Relaxed structures from a DFT study of the reaction InCH3(g) → InCH3* (adsorption of a growth species) on clean InP(001)-2×4 with mixed dimers

They can include metastable forms and reference structures, such as a clean host or a free molecule. Learned potentials proposed many of the starting structures, and made any amorphous part.

A slab (CH27In51P50), relaxed in r2SCAN+rVV10 with the first 56 atoms held:
129
Lattice="16.6476 0 0 0 16.6476 0 0 0 25" pbc="T T F"
H 0.994 0 6
H 3.168 0 6
H 7.33 0 6
H 9.317 0 6
H 11.492 0 6
H 15.654 0 6
H 3.168 4.162 6
H 5.155 4.162 6
H 7.33 4.162 6
H 11.492 4.162 6
H 13.479 4.162 6
H 15.654 4.162 6
H 0.994 8.324 6
H 3.168 8.324 6
H 7.33 8.324 6
H 9.317 8.324 6
H 11.492 8.324 6
H 15.654 8.324 6
H 3.168 12.486 6
H 5.155 12.486 6
H 7.33 12.486 6
H 11.492 12.486 6
H 13.479 12.486 6
H 15.654 12.486 6
P 2.081 0 6.929
P 6.243 0 6.929
P 10.405 0 6.929
P 14.567 0 6.929
P 2.081 4.162 6.929
P 6.243 4.162 6.929
P 10.405 4.162 6.929
P 14.567 4.162 6.929
P 2.081 8.324 6.929
P 6.243 8.324 6.929
P 10.405 8.324 6.929
P 14.567 8.324 6.929
P 2.081 12.486 6.929
P 6.243 12.486 6.929
P 10.405 12.486 6.929
P 14.567 12.486 6.929
In 2.081 2.081 8.4
In 6.243 2.081 8.4
In 10.405 2.081 8.4
In 14.567 2.081 8.4
In 2.081 6.243 8.4
In 6.243 6.243 8.4
In 10.405 6.243 8.4
In 14.567 6.243 8.4
In 2.081 10.405 8.4
In 6.243 10.405 8.4
In 10.405 10.405 8.4
In 14.567 10.405 8.4
In 2.081 14.567 8.4
In 6.243 14.567 8.4
In 10.405 14.567 8.4
In 14.567 14.567 8.4
P 12.51 2.066 9.843
P 8.343 6.202 9.837
P 4.174 10.398 9.846
P 12.512 10.376 9.845
P 8.342 14.525 9.835
P 0.027 2.095 9.914
P 4.17 2.081 9.855
P 8.345 2.154 9.875
P 0.025 6.212 9.943
P 4.172 6.257 9.862
P 12.514 6.261 9.853
P 0.025 10.432 9.926
P 8.345 10.468 9.873
P 0.025 14.523 9.942
P 4.173 14.578 9.862
P 12.515 14.574 9.858
In 8.375 16.644 11.242
In 4.22 0.014 11.306
In 12.641 0.006 11.3
In 4.203 4.164 11.336
In 12.451 4.165 11.302
In 4.226 8.341 11.305
In 8.388 8.316 11.252
In 12.649 8.32 11.324
In 4.215 12.474 11.33
In 12.508 12.461 11.309
In 8.408 4.211 11.407
In 0.058 8.334 11.432
In 8.413 12.526 11.399
In 0.055 16.644 11.415
In 0.092 4.133 11.462
In 0.097 12.465 11.499
P 6.318 8.249 12.714
P 10.502 8.251 12.673
P 6.313 16.575 12.715
P 10.493 16.584 12.659
P 6.305 4.212 12.844
P 6.317 12.529 12.841
P 2.178 0.065 12.931
P 14.532 4.076 12.853
P 10.458 4.231 12.908
P 2.192 8.39 12.938
P 14.562 12.42 12.932
P 10.464 12.537 12.874
P 14.631 0.029 12.979
P 2.182 4.134 13.03
P 14.622 8.386 12.968
P 2.21 12.428 13.005
In 3.213 14.596 13.938
In 13.565 14.554 13.936
In 3.253 6.294 13.965
In 13.349 2.03 14.1
In 3.421 2.06 14.149
In 3.459 10.381 14.142
In 13.365 10.385 14.122
In 6.466 2.022 14.169
In 10.299 2.002 14.156
In 13.787 6.308 14.229
In 6.505 10.339 14.171
In 10.342 10.327 14.167
In 10.889 6.312 14.444
In 10.749 14.626 14.435
In 6.09 6.275 14.467
In 6.028 14.588 14.452
H 0.162 2.169 14.966
In 15.876 4.744 15.283
In 8.49 7.426 15.47
In 8.382 15.764 15.474
P 8.389 1.658 15.826
P 8.423 9.972 15.825
C 0.08 2.803 15.851
H 1.069 2.972 16.281
H 16.098 2.317 16.599

A slab (CH27In51P50), relaxed in r2SCAN+rVV10 with the first 56 atoms held:
129
Lattice="16.6476 0 0 0 16.6476 0 0 0 25" pbc="T T F"
H 0.994 0 6
H 3.168 0 6
H 7.33 0 6
H 9.317 0 6
H 11.492 0 6
H 15.654 0 6
H 3.168 4.162 6
H 5.155 4.162 6
H 7.33 4.162 6
H 11.492 4.162 6
H 13.479 4.162 6
H 15.654 4.162 6
H 0.994 8.324 6
H 3.168 8.324 6
H 7.33 8.324 6
H 9.317 8.324 6
H 11.492 8.324 6
H 15.654 8.324 6
H 3.168 12.486 6
H 5.155 12.486 6
H 7.33 12.486 6
H 11.492 12.486 6
H 13.479 12.486 6
H 15.654 12.486 6
P 2.081 0 6.929
P 6.243 0 6.929
P 10.405 0 6.929
P 14.567 0 6.929
P 2.081 4.162 6.929
P 6.243 4.162 6.929
P 10.405 4.162 6.929
P 14.567 4.162 6.929
P 2.081 8.324 6.929
P 6.243 8.324 6.929
P 10.405 8.324 6.929
P 14.567 8.324 6.929
P 2.081 12.486 6.929
P 6.243 12.486 6.929
P 10.405 12.486 6.929
P 14.567 12.486 6.929
In 2.081 2.081 8.4
In 6.243 2.081 8.4
In 10.405 2.081 8.4
In 14.567 2.081 8.4
In 2.081 6.243 8.4
In 6.243 6.243 8.4
In 10.405 6.243 8.4
In 14.567 6.243 8.4
In 2.081 10.405 8.4
In 6.243 10.405 8.4
In 10.405 10.405 8.4
In 14.567 10.405 8.4
In 2.081 14.567 8.4
In 6.243 14.567 8.4
In 10.405 14.567 8.4
In 14.567 14.567 8.4
P 4.174 2.083 9.845
P 12.513 2.058 9.846
P 8.341 6.2 9.838
P 4.177 10.395 9.843
P 8.342 14.523 9.835
P 0.019 2.118 9.925
P 8.341 2.155 9.874
P 0.022 6.2 9.943
P 4.173 6.241 9.852
P 12.517 6.247 9.861
P 12.519 10.376 9.855
P 0.017 10.458 9.913
P 8.344 10.468 9.875
P 0.021 14.535 9.943
P 4.172 14.58 9.857
P 12.515 14.568 9.862
In 8.386 8.313 11.25
In 8.372 16.644 11.241
In 4.221 0.02 11.295
In 12.636 0.001 11.31
In 12.501 4.139 11.318
In 4.201 4.16 11.344
In 4.282 8.315 11.279
In 12.659 8.315 11.318
In 4.211 12.477 11.318
In 12.508 12.462 11.326
In 0.044 0.013 11.416
In 8.389 4.209 11.413
In 0.053 8.347 11.377
In 8.415 12.526 11.402
In 0.082 4.144 11.512
In 0.084 12.482 11.499
P 6.323 8.242 12.744
P 10.506 8.25 12.667
P 6.31 16.583 12.711
P 10.486 16.576 12.66
P 2.214 8.404 12.835
P 6.309 12.541 12.833
P 2.176 0.062 12.92
P 14.545 4.092 12.947
P 6.29 4.229 12.859
P 10.451 4.207 12.876
P 14.561 12.411 12.946
P 10.461 12.525 12.888
P 14.622 0.044 12.99
P 2.208 4.089 12.979
P 14.66 8.339 13.019
P 2.203 12.447 12.992
In 3.215 14.606 13.932
In 13.567 14.559 13.943
In 13.526 6.219 13.971
In 3.421 2.051 14.129
In 13.334 2.052 14.132
In 3.438 10.403 14.1
In 6.451 2.029 14.174
In 10.3 1.995 14.162
In 2.973 6.201 14.232
In 10.304 10.31 14.171
In 6.476 10.36 14.168
In 13.367 10.37 14.159
In 10.68 6.297 14.447
In 6.026 14.599 14.449
In 10.747 14.624 14.442
In 5.874 6.275 14.467
H 16.516 10.297 15.001
In 0.825 7.719 15.243
In 8.273 7.419 15.47
In 8.381 15.77 15.475
P 8.382 1.661 15.825
P 8.381 9.966 15.827
C 16.582 9.628 15.861
H 15.583 9.419 16.251
H 0.53 10.091 16.651

A slab (CH27In51P50), relaxed in r2SCAN+rVV10 with the first 56 atoms held:
129
Lattice="16.6476 0 0 0 16.6476 0 0 0 25" pbc="T T F"
H 0.994 0 6
H 3.168 0 6
H 7.33 0 6
H 9.317 0 6
H 11.492 0 6
H 15.654 0 6
H 3.168 4.162 6
H 5.155 4.162 6
H 7.33 4.162 6
H 11.492 4.162 6
H 13.479 4.162 6
H 15.654 4.162 6
H 0.994 8.324 6
H 3.168 8.324 6
H 7.33 8.324 6
H 9.317 8.324 6
H 11.492 8.324 6
H 15.654 8.324 6
H 3.168 12.486 6
H 5.155 12.486 6
H 7.33 12.486 6
H 11.492 12.486 6
H 13.479 12.486 6
H 15.654 12.486 6
P 2.081 0 6.929
P 6.243 0 6.929
P 10.405 0 6.929
P 14.567 0 6.929
P 2.081 4.162 6.929
P 6.243 4.162 6.929
P 10.405 4.162 6.929
P 14.567 4.162 6.929
P 2.081 8.324 6.929
P 6.243 8.324 6.929
P 10.405 8.324 6.929
P 14.567 8.324 6.929
P 2.081 12.486 6.929
P 6.243 12.486 6.929
P 10.405 12.486 6.929
P 14.567 12.486 6.929
In 2.081 2.081 8.4
In 6.243 2.081 8.4
In 10.405 2.081 8.4
In 14.567 2.081 8.4
In 2.081 6.243 8.4
In 6.243 6.243 8.4
In 10.405 6.243 8.4
In 14.567 6.243 8.4
In 2.081 10.405 8.4
In 6.243 10.405 8.4
In 10.405 10.405 8.4
In 14.567 10.405 8.4
In 2.081 14.567 8.4
In 6.243 14.567 8.4
In 10.405 14.567 8.4
In 14.567 14.567 8.4
P 4.173 2.081 9.85
P 12.514 2.058 9.843
P 8.343 6.204 9.837
P 4.173 10.403 9.845
P 12.513 10.401 9.842
P 8.342 14.522 9.835
P 0.024 2.105 9.924
P 8.343 2.151 9.872
P 0.026 6.183 9.932
P 12.514 6.249 9.857
P 4.171 6.263 9.867
P 0.023 10.436 9.927
P 8.344 10.472 9.873
P 0.023 14.521 9.946
P 4.173 14.577 9.863
P 12.514 14.575 9.856
In 8.375 8.321 11.25
In 8.376 16.641 11.241
In 4.223 0.016 11.302
In 12.64 0.001 11.305
In 12.504 4.138 11.31
In 4.21 4.161 11.336
In 12.58 8.344 11.288
In 4.214 8.352 11.308
In 4.209 12.474 11.333
In 12.505 12.474 11.329
In 0.05 0 11.416
In 8.407 4.207 11.403
In 0.065 8.307 11.384
In 8.418 12.526 11.403
In 0.101 4.134 11.5
In 0.095 12.468 11.512
P 10.484 8.249 12.681
P 6.308 8.264 12.722
P 6.315 16.582 12.714
P 10.49 16.578 12.659
P 6.311 4.224 12.848
P 6.315 12.542 12.842
P 2.179 0.066 12.928
P 14.563 4.066 12.927
P 10.462 4.206 12.878
P 14.605 8.334 12.903
P 2.17 8.408 12.935
P 14.549 12.429 12.927
P 10.464 12.53 12.883
P 14.626 0.045 12.985
P 2.208 4.116 13.011
P 2.208 12.425 13.014
In 13.569 6.199 13.915
In 3.211 14.598 13.934
In 13.574 14.566 13.948
In 3.191 6.289 13.974
In 13.339 2.045 14.129
In 3.441 2.056 14.133
In 6.476 2.029 14.17
In 10.307 1.994 14.161
In 10.454 10.321 14.183
In 3.477 10.386 14.167
In 6.571 10.361 14.157
In 10.753 6.287 14.448
In 13.489 10.48 14.364
In 10.752 14.622 14.435
In 6.029 6.287 14.465
In 6.025 14.603 14.459
H 0.297 6.646 14.974
In 15.762 9.105 15.375
In 8.402 7.457 15.484
In 8.39 15.767 15.477
P 8.394 1.66 15.828
P 8.473 9.993 15.82
C 0.222 7.261 15.873
H 1.217 7.538 16.226
H 16.354 6.707 16.661

A slab (CH27In51P50), relaxed in r2SCAN+rVV10 with the first 56 atoms held:
129
Lattice="16.6476 0 0 0 16.6476 0 0 0 25" pbc="T T F"
H 0.994 0 6
H 3.168 0 6
H 7.33 0 6
H 9.317 0 6
H 11.492 0 6
H 15.654 0 6
H 3.168 4.162 6
H 5.155 4.162 6
H 7.33 4.162 6
H 11.492 4.162 6
H 13.479 4.162 6
H 15.654 4.162 6
H 0.994 8.324 6
H 3.168 8.324 6
H 7.33 8.324 6
H 9.317 8.324 6
H 11.492 8.324 6
H 15.654 8.324 6
H 3.168 12.486 6
H 5.155 12.486 6
H 7.33 12.486 6
H 11.492 12.486 6
H 13.479 12.486 6
H 15.654 12.486 6
P 2.081 0 6.929
P 6.243 0 6.929
P 10.405 0 6.929
P 14.567 0 6.929
P 2.081 4.162 6.929
P 6.243 4.162 6.929
P 10.405 4.162 6.929
P 14.567 4.162 6.929
P 2.081 8.324 6.929
P 6.243 8.324 6.929
P 10.405 8.324 6.929
P 14.567 8.324 6.929
P 2.081 12.486 6.929
P 6.243 12.486 6.929
P 10.405 12.486 6.929
P 14.567 12.486 6.929
In 2.081 2.081 8.4
In 6.243 2.081 8.4
In 10.405 2.081 8.4
In 14.567 2.081 8.4
In 2.081 6.243 8.4
In 6.243 6.243 8.4
In 10.405 6.243 8.4
In 14.567 6.243 8.4
In 2.081 10.405 8.4
In 6.243 10.405 8.4
In 10.405 10.405 8.4
In 14.567 10.405 8.4
In 2.081 14.567 8.4
In 6.243 14.567 8.4
In 10.405 14.567 8.4
In 14.567 14.567 8.4
P 4.173 2.063 9.85
P 12.514 2.068 9.843
P 8.342 6.201 9.835
P 4.172 10.386 9.845
P 12.513 10.378 9.844
P 8.342 14.519 9.837
P 0.024 2.122 9.923
P 8.343 2.145 9.872
P 0.024 6.215 9.947
P 4.173 6.248 9.863
P 12.514 6.256 9.855
P 0.023 10.437 9.926
P 8.344 10.47 9.873
P 0.027 14.552 9.933
P 4.171 14.561 9.867
P 12.514 14.578 9.859
In 8.384 8.316 11.249
In 8.373 16.637 11.243
In 12.637 0.014 11.301
In 4.216 4.144 11.329
In 12.509 4.153 11.312
In 4.22 8.332 11.309
In 12.639 8.33 11.317
In 4.206 12.453 11.335
In 12.449 12.458 11.304
In 4.219 16.646 11.307
In 0.054 0.022 11.417
In 8.412 4.203 11.398
In 0.06 8.335 11.432
In 8.411 12.522 11.404
In 0.098 4.155 11.499
In 0.104 12.495 11.465
P 10.496 8.242 12.662
P 6.316 8.258 12.718
P 6.312 16.571 12.719
P 10.491 16.576 12.66
P 6.316 4.215 12.841
P 6.309 12.535 12.847
P 2.177 0.05 12.933
P 14.564 4.099 12.933
P 10.463 4.203 12.875
P 2.186 8.382 12.944
P 10.456 12.521 12.897
P 14.543 12.457 12.862
P 14.627 0.08 12.978
P 2.211 4.101 13.005
P 14.617 8.366 12.97
P 2.194 12.398 13.01
In 13.583 6.24 13.94
In 3.227 6.264 13.945
In 13.564 14.608 13.917
In 3.177 14.574 13.962
In 3.44 2.043 14.131
In 13.339 2.079 14.13
In 6.472 2.024 14.168
In 10.305 1.994 14.16
In 10.452 10.301 14.18
In 3.478 10.354 14.169
In 6.571 10.351 14.159
In 10.769 6.288 14.438
In 13.49 10.296 14.37
In 10.74 14.621 14.437
In 6.049 6.277 14.462
In 6.007 14.594 14.462
H 0.202 14.256 14.931
In 15.704 11.772 15.362
In 8.421 7.446 15.479
In 8.371 15.764 15.479
P 8.391 1.657 15.826
P 8.474 9.983 15.82
C 0.116 13.652 15.836
H 1.108 13.394 16.21
H 16.228 14.212 16.606

A slab (CH27In51P50), relaxed in r2SCAN+rVV10 with the first 56 atoms held:
129
Lattice="16.6476 0 0 0 16.6476 0 0 0 25" pbc="T T F"
H 0.994 0 6
H 3.168 0 6
H 7.33 0 6
H 9.317 0 6
H 11.492 0 6
H 15.654 0 6
H 3.168 4.162 6
H 5.155 4.162 6
H 7.33 4.162 6
H 11.492 4.162 6
H 13.479 4.162 6
H 15.654 4.162 6
H 0.994 8.324 6
H 3.168 8.324 6
H 7.33 8.324 6
H 9.317 8.324 6
H 11.492 8.324 6
H 15.654 8.324 6
H 3.168 12.486 6
H 5.155 12.486 6
H 7.33 12.486 6
H 11.492 12.486 6
H 13.479 12.486 6
H 15.654 12.486 6
P 2.081 0 6.929
P 6.243 0 6.929
P 10.405 0 6.929
P 14.567 0 6.929
P 2.081 4.162 6.929
P 6.243 4.162 6.929
P 10.405 4.162 6.929
P 14.567 4.162 6.929
P 2.081 8.324 6.929
P 6.243 8.324 6.929
P 10.405 8.324 6.929
P 14.567 8.324 6.929
P 2.081 12.486 6.929
P 6.243 12.486 6.929
P 10.405 12.486 6.929
P 14.567 12.486 6.929
In 2.081 2.081 8.4
In 6.243 2.081 8.4
In 10.405 2.081 8.4
In 14.567 2.081 8.4
In 2.081 6.243 8.4
In 6.243 6.243 8.4
In 10.405 6.243 8.4
In 14.567 6.243 8.4
In 2.081 10.405 8.4
In 6.243 10.405 8.4
In 10.405 10.405 8.4
In 14.567 10.405 8.4
In 2.081 14.567 8.4
In 6.243 14.567 8.4
In 10.405 14.567 8.4
In 14.567 14.567 8.4
P 4.173 2.059 9.843
P 12.514 2.079 9.849
P 8.342 6.205 9.838
P 4.173 10.4 9.843
P 12.514 10.401 9.845
P 8.342 14.522 9.835
P 0.021 2.104 9.924
P 8.344 2.152 9.871
P 0.018 6.181 9.931
P 4.174 6.242 9.856
P 12.517 6.272 9.869
P 0.022 10.435 9.926
P 8.343 10.473 9.873
P 0.023 14.521 9.946
P 4.174 14.566 9.854
P 12.515 14.585 9.863
In 8.377 8.322 11.249
In 8.377 16.641 11.241
In 12.639 0.02 11.309
In 4.213 4.135 11.317
In 12.508 4.163 11.326
In 4.283 8.337 11.278
In 12.649 8.358 11.318
In 4.216 12.469 11.338
In 12.509 12.478 11.324
In 4.223 16.643 11.298
In 0.047 0 11.417
In 8.413 4.207 11.402
In 0.034 8.305 11.383
In 8.401 12.527 11.405
In 0.079 4.133 11.5
In 0.083 12.467 11.511
P 6.319 8.245 12.733
P 10.496 8.273 12.67
P 6.314 16.572 12.711
P 10.49 16.588 12.661
P 6.309 4.204 12.834
P 2.201 8.34 12.84
P 6.306 12.528 12.841
P 2.18 0.048 12.924
P 14.557 4.114 12.95
P 10.46 4.226 12.888
P 10.456 12.546 12.884
P 14.626 0.063 12.989
P 2.202 4.067 12.987
P 14.641 8.407 13.003
P 2.218 12.433 12.984
P 14.555 12.423 12.952
In 3.212 6.22 13.909
In 3.209 14.587 13.947
In 13.57 14.578 13.936
In 13.587 6.267 13.969
In 3.444 2.026 14.128
In 13.343 2.074 14.135
In 6.473 2.018 14.167
In 10.305 2.007 14.163
In 6.316 10.343 14.192
In 10.207 10.339 14.151
In 13.305 10.409 14.171
In 10.748 6.322 14.449
In 3.282 10.458 14.372
In 6.028 14.587 14.446
In 10.754 14.639 14.446
In 6.025 6.252 14.458
H 16.588 6.516 14.935
In 1.012 9.039 15.323
In 8.364 7.459 15.482
In 8.378 15.768 15.476
P 8.39 1.661 15.827
C 0 7.142 15.827
P 8.306 9.994 15.819
H 15.645 7.377 16.188
H 0.545 6.616 16.616

A slab (CH27In51P50), relaxed in r2SCAN+rVV10 with the first 56 atoms held:
129
Lattice="16.6476 0 0 0 16.6476 0 0 0 25" pbc="T T F"
H 0.994 0 6
H 3.168 0 6
H 7.33 0 6
H 9.317 0 6
H 11.492 0 6
H 15.654 0 6
H 3.168 4.162 6
H 5.155 4.162 6
H 7.33 4.162 6
H 11.492 4.162 6
H 13.479 4.162 6
H 15.654 4.162 6
H 0.994 8.324 6
H 3.168 8.324 6
H 7.33 8.324 6
H 9.317 8.324 6
H 11.492 8.324 6
H 15.654 8.324 6
H 3.168 12.486 6
H 5.155 12.486 6
H 7.33 12.486 6
H 11.492 12.486 6
H 13.479 12.486 6
H 15.654 12.486 6
P 2.081 0 6.929
P 6.243 0 6.929
P 10.405 0 6.929
P 14.567 0 6.929
P 2.081 4.162 6.929
P 6.243 4.162 6.929
P 10.405 4.162 6.929
P 14.567 4.162 6.929
P 2.081 8.324 6.929
P 6.243 8.324 6.929
P 10.405 8.324 6.929
P 14.567 8.324 6.929
P 2.081 12.486 6.929
P 6.243 12.486 6.929
P 10.405 12.486 6.929
P 14.567 12.486 6.929
In 2.081 2.081 8.4
In 6.243 2.081 8.4
In 10.405 2.081 8.4
In 14.567 2.081 8.4
In 2.081 6.243 8.4
In 6.243 6.243 8.4
In 10.405 6.243 8.4
In 14.567 6.243 8.4
In 2.081 10.405 8.4
In 6.243 10.405 8.4
In 10.405 10.405 8.4
In 14.567 10.405 8.4
In 2.081 14.567 8.4
In 6.243 14.567 8.4
In 10.405 14.567 8.4
In 14.567 14.567 8.4
P 8.341 6.201 9.819
P 4.165 6.26 9.843
P 12.521 6.27 9.844
P 4.168 10.389 9.836
P 12.517 10.39 9.837
P 8.343 14.542 9.84
P 4.179 2.036 9.865
P 12.509 2.037 9.863
P 0.023 2.1 9.934
P 8.344 2.12 9.881
P 0.023 6.209 9.941
P 0.023 10.448 9.928
P 8.343 10.455 9.853
P 4.178 14.597 9.869
P 12.51 14.601 9.869
P 0.023 14.536 9.953
In 8.377 8.309 11.235
In 4.182 4.153 11.284
In 12.534 4.158 11.275
In 4.215 8.333 11.296
In 12.647 8.34 11.303
In 4.181 12.475 11.298
In 12.533 12.478 11.294
In 8.377 16.632 11.302
In 12.594 -0.001 11.378
In 8.41 4.199 11.366
In 0.048 8.338 11.411
In 8.412 12.513 11.357
In 4.273 16.642 11.376
In 0.05 0.002 11.457
In 0.089 4.147 11.485
In 0.088 12.48 11.515
P 10.494 8.256 12.644
P 6.311 8.245 12.696
P 6.285 4.261 12.752
P 10.485 4.267 12.797
P 6.299 12.502 12.758
P 10.47 12.514 12.811
P 6.366 16.571 12.849
P 10.444 16.58 12.795
P 14.565 4.112 12.926
P 2.177 8.383 12.925
P 14.55 12.45 12.949
P 2.201 0.018 12.973
P 14.606 0.018 13.031
P 2.199 4.114 12.987
P 14.628 8.383 12.986
P 2.214 12.45 13.007
In 3.218 6.271 13.931
In 13.564 6.252 13.931
In 13.469 14.549 14.022
In 3.315 14.566 14.018
In 3.411 2.059 14.1
In 6.414 2.132 14.142
In 10.368 2.112 14.139
In 13.374 2.076 14.101
In 6.453 10.346 14.136
In 10.32 10.327 14.131
In 3.437 10.387 14.101
In 13.344 10.406 14.106
In 6.032 6.263 14.432
In 10.748 6.305 14.42
In 6.199 14.49 14.459
In 10.58 14.541 14.463
In 8.383 7.443 15.447
P 8.394 2.599 15.738
P 8.387 9.989 15.78
In 8.388 14.146 16.268
In 8.367 0.282 16.576
H 8.896 12.048 17.935
C 8.446 13.02 18.122
H 7.43 12.883 18.489
H 9.031 13.575 18.853

A slab (CH27In51P50), relaxed in r2SCAN+rVV10 with the first 56 atoms held:
129
Lattice="16.6476 0 0 0 16.6476 0 0 0 25" pbc="T T F"
H 0.994 0 6
H 3.168 0 6
H 7.33 0 6
H 9.317 0 6
H 11.492 0 6
H 15.654 0 6
H 3.168 4.162 6
H 5.155 4.162 6
H 7.33 4.162 6
H 11.492 4.162 6
H 13.479 4.162 6
H 15.654 4.162 6
H 0.994 8.324 6
H 3.168 8.324 6
H 7.33 8.324 6
H 9.317 8.324 6
H 11.492 8.324 6
H 15.654 8.324 6
H 3.168 12.486 6
H 5.155 12.486 6
H 7.33 12.486 6
H 11.492 12.486 6
H 13.479 12.486 6
H 15.654 12.486 6
P 2.081 0 6.929
P 6.243 0 6.929
P 10.405 0 6.929
P 14.567 0 6.929
P 2.081 4.162 6.929
P 6.243 4.162 6.929
P 10.405 4.162 6.929
P 14.567 4.162 6.929
P 2.081 8.324 6.929
P 6.243 8.324 6.929
P 10.405 8.324 6.929
P 14.567 8.324 6.929
P 2.081 12.486 6.929
P 6.243 12.486 6.929
P 10.405 12.486 6.929
P 14.567 12.486 6.929
In 2.081 2.081 8.4
In 6.243 2.081 8.4
In 10.405 2.081 8.4
In 14.567 2.081 8.4
In 2.081 6.243 8.4
In 6.243 6.243 8.4
In 10.405 6.243 8.4
In 14.567 6.243 8.4
In 2.081 10.405 8.4
In 6.243 10.405 8.4
In 10.405 10.405 8.4
In 14.567 10.405 8.4
In 2.081 14.567 8.4
In 6.243 14.567 8.4
In 10.405 14.567 8.4
In 14.567 14.567 8.4
P 4.168 2.065 9.836
P 12.517 2.066 9.837
P 8.343 6.218 9.841
P 8.341 14.525 9.819
P 4.165 14.583 9.843
P 12.521 14.593 9.844
P 0.022 2.124 9.928
P 8.343 2.13 9.853
P 4.178 6.272 9.869
P 12.51 6.277 9.869
P 0.023 10.424 9.934
P 4.178 10.359 9.864
P 8.344 10.444 9.881
P 12.51 10.361 9.862
P 0.023 14.533 9.941
P 0.023 6.212 9.953
In 8.377 16.633 11.237
In 4.215 0.009 11.296
In 12.646 0.016 11.303
In 4.181 4.15 11.298
In 12.533 4.154 11.295
In 8.377 8.308 11.302
In 4.182 12.476 11.283
In 12.535 12.482 11.274
In 0.048 0.014 11.411
In 8.412 4.188 11.357
In 4.273 8.319 11.376
In 12.594 8.323 11.377
In 8.41 12.523 11.366
In 0.087 4.156 11.515
In 0.05 8.326 11.457
In 0.089 12.471 11.485
P 10.494 16.579 12.645
P 6.31 16.567 12.696
P 6.299 4.176 12.759
P 10.469 4.189 12.812
P 6.366 8.247 12.849
P 10.444 8.257 12.794
P 6.285 12.584 12.753
P 10.485 12.592 12.797
P 2.176 0.059 12.925
P 14.549 4.126 12.949
P 14.566 12.437 12.925
P 14.628 0.059 12.986
P 2.214 4.125 13.007
P 2.201 8.342 12.972
P 14.606 8.342 13.03
P 2.199 12.437 12.986
In 3.216 14.595 13.93
In 13.565 14.576 13.93
In 3.314 6.242 14.016
In 13.467 6.226 14.021
In 6.453 2.02 14.138
In 10.32 2.002 14.133
In 3.437 2.063 14.101
In 13.344 2.081 14.106
In 3.412 10.382 14.101
In 10.368 10.436 14.137
In 13.375 10.401 14.102
In 6.415 10.456 14.141
In 6.028 14.587 14.432
In 10.751 14.629 14.422
In 6.198 6.164 14.458
In 10.578 6.218 14.463
In 8.382 15.764 15.448
P 8.395 10.919 15.739
P 8.388 1.662 15.781
In 8.385 5.823 16.271
In 8.363 8.601 16.579
H 8.837 3.703 17.92
C 8.449 4.698 18.126
H 7.441 4.617 18.53
H 9.09 5.216 18.837
